Relaxed point defects in Hf3Al3C5 (P63/mmc)

Each is one defect in a periodic cell, named by the atoms that it adds and removes. Nearby atoms may have rearranged, and its site needn't be the most stable one. Unless it was free, the lattice is the bulk crystal's, which may come from another functional.

Ge in place of one C atom (Al42C69GeHf42), relaxed in r2SCAN:
154
Lattice="-8.2964 -2.874 0 6.6371 -5.7479 0 0 0 27.3921" pbc="T T T"
C -1.661 -6.701 1.313
C 1.668 -6.702 1.308
C -6.632 -3.833 1.313
C -3.319 -3.832 1.305
C -0.001 -3.842 1.308
C 3.31 -3.826 1.308
C -1.663 -0.962 1.313
Hf 0.053 -7.637 2.524
Hf -4.961 -4.801 2.548
Hf -1.658 -4.77 2.548
Hf 4.928 -4.757 2.524
Hf -0.003 -1.976 2.524
Hf -3.336 -1.925 2.548
Hf 1.659 -4.79 2.591
C 3.257 -5.768 4.083
C -3.357 -5.709 4.079
C 0.013 -5.684 4.083
C -4.925 -2.86 4.079
C -1.674 -2.926 4.079
C 1.708 -2.917 4.083
Ge 0 0 4.226
Al 1.617 -6.703 4.86
Al -1.665 -6.394 4.92
Al -6.364 -3.983 4.92
Al 3.337 -3.87 4.86
Al -3.319 -3.832 4.851
Al 0.024 -3.797 4.86
Al -1.926 -1.119 4.92
Al 0 0 6.693
C -1.662 -6.676 6.91
C 1.65 -6.704 6.887
C -6.61 -3.845 6.91
C -3.319 -3.832 6.885
C 0.007 -3.825 6.887
C 3.321 -3.841 6.887
C -1.684 -0.975 6.91
Al -3.332 -5.744 7.043
Al 0.005 -5.737 7.035
Al 3.306 -5.749 7.035
Al -4.967 -2.864 7.043
Al -1.656 -2.888 7.043
Al 1.666 -2.884 7.035
Al -1.659 -6.748 8.903
Al 1.657 -6.704 8.922
Al -6.673 -3.811 8.903
Al -3.319 -3.832 8.919
Al 0.003 -3.831 8.922
Al 3.318 -3.835 8.922
Al -1.623 -0.937 8.903
C -3.318 -5.752 9.554
C -0.003 -5.751 9.557
C 3.323 -5.749 9.557
C -4.982 -2.873 9.554
C -1.656 -2.871 9.554
C 1.658 -2.87 9.557
C 0 0 9.648
Hf -0.007 -7.667 11.15
Hf -4.983 -4.788 11.139
Hf -1.658 -4.796 11.139
Hf 4.984 -4.794 11.15
Hf -3.314 -1.912 11.139
Hf 0.001 -1.909 11.15
Hf 1.659 -4.79 11.151
C -3.319 -3.832 12.344
C -1.659 -6.704 12.356
C 1.663 -6.705 12.351
C -6.636 -3.833 12.356
C -0.001 -3.836 12.351
C 3.316 -3.829 12.351
C -1.661 -0.958 12.356
Hf -3.319 -5.747 13.706
Hf 0.001 -5.749 13.713
Hf 3.319 -5.746 13.713
Hf -4.977 -2.874 13.706
Hf -1.66 -2.874 13.706
Hf 1.658 -2.874 13.713
Hf 0 0 13.721
C 0.001 -7.665 15.072
C -4.982 -4.792 15.062
C -1.655 -4.793 15.062
C 1.659 -4.79 15.073
C 4.978 -4.788 15.072
C -3.318 -1.911 15.062
C -0.002 -1.917 15.072
Hf -1.66 -6.7 16.289
Hf 1.663 -6.714 16.281
Hf -6.632 -3.834 16.289
Hf -3.319 -3.832 16.27
Hf -0.009 -3.831 16.281
Hf 3.324 -3.824 16.281
Hf -1.664 -0.961 16.289
C -3.32 -5.738 17.793
C -4.968 -2.878 17.793
C -1.667 -2.88 17.793
C 3.325 -5.756 17.872
C -0.01 -5.75 17.872
C 1.663 -2.864 17.872
C 0 0 17.872
Al 0.033 -7.685 18.518
Al -4.946 -4.77 18.529
Al -1.693 -4.772 18.529
Al 1.659 -4.79 18.5
Al 4.98 -4.751 18.518
Al -3.317 -1.954 18.529
Al -0.035 -1.934 18.518
Al -0.001 -5.748 20.405
Al 3.319 -5.749 20.405
Al 1.66 -2.873 20.405
Al 0 0 20.411
C 0 -7.664 20.523
C -4.978 -4.79 20.531
C -1.659 -4.79 20.531
C 1.659 -4.79 20.514
C 4.978 -4.79 20.523
C -3.318 -1.916 20.531
C 0 -1.916 20.523
Al -3.319 -5.749 20.632
Al -4.978 -2.873 20.632
Al -1.658 -2.874 20.632
Al -0.032 -7.644 22.52
Al -5.01 -4.81 22.531
Al -1.626 -4.808 22.531
Al 1.659 -4.79 22.506
Al 4.976 -4.828 22.52
Al -3.319 -1.878 22.531
Al 0.033 -1.899 22.52
C -3.318 -5.757 23.186
C -4.986 -2.87 23.186
C -1.652 -2.869 23.186
C 0.009 -5.747 23.264
C 3.313 -5.74 23.264
C 1.655 -2.882 23.264
C 0 0 23.263
Hf -3.319 -3.832 24.748
Hf -1.658 -6.712 24.77
Hf 1.656 -6.698 24.762
Hf -6.643 -3.83 24.77
Hf 0.008 -3.833 24.762
Hf 3.314 -3.839 24.762
Hf -1.654 -0.954 24.77
C -0.002 -7.664 25.997
C -4.973 -4.788 25.986
C -1.663 -4.787 25.986
C 1.659 -4.79 25.998
C 4.979 -4.792 25.997
C -3.319 -1.921 25.986
C 0.001 -1.914 25.997
Hf 3.316 -5.751 27.349
Hf -3.314 -5.743 27.341
Hf -0.001 -5.744 27.349
Hf -4.976 -2.88 27.341
Hf -1.666 -2.873 27.341
Hf 1.663 -2.875 27.349
Hf 0 0 27.364
